Relaxed structures from a DFT study of the gas-phase silylation GaF3 + Si2H6 → Ga(SiH3)F2 + SiH3F

They can include metastable forms and fragments. Learned potentials proposed many of the starting structures.

A free molecule (2 F, 1 Ga, 3 H and 1 Si atoms, singlet), relaxed in ωB97X-D3(BJ):
7
pbc="F F F"
Ga -1.037 -0.014 -0.738
F -1.261 1.031 -2.13
F -2.439 -1.044 -0.518
Si 0.894 -0.002 0.64
H 0.909 -1.223 1.479
H 2.095 0.045 -0.229
H 0.841 1.208 1.496

The products' complex (3 F, 1 Ga, 6 H and 2 Si atoms, singlet), relaxed in ωB97X-D3(BJ):
12
pbc="F F F"
Ga 0.548 0.73 -0.487
F 0.144 -1.16 0.49
F -0.545 0.091 -1.743
F 2.197 0.279 -0.915
Si -0.342 -2.423 -0.474
H -1.772 -2.232 -0.772
H -0.135 -3.598 0.402
H 0.538 -2.463 -1.651
Si -0.062 2.428 1.047
H 0.164 3.759 0.43
H 0.764 2.305 2.274
H -1.498 2.284 1.399

The reactants' complex (3 F, 1 Ga, 6 H and 2 Si atoms, singlet), relaxed in ωB97X-D3(BJ):
12
pbc="F F F"
Ga -1.404 0.158 -1.414
F -1.806 -0.277 -3.051
F -0.772 1.763 -1.095
F -2.232 -0.628 -0.085
Si 0.875 -1.012 0.039
H 2.269 -1.21 -0.426
H 0.19 -0.795 -1.32
H 0.294 -2.282 0.524
Si 0.651 0.818 1.469
H 1.317 0.373 2.724
H 1.388 1.969 0.903
H -0.77 1.122 1.733
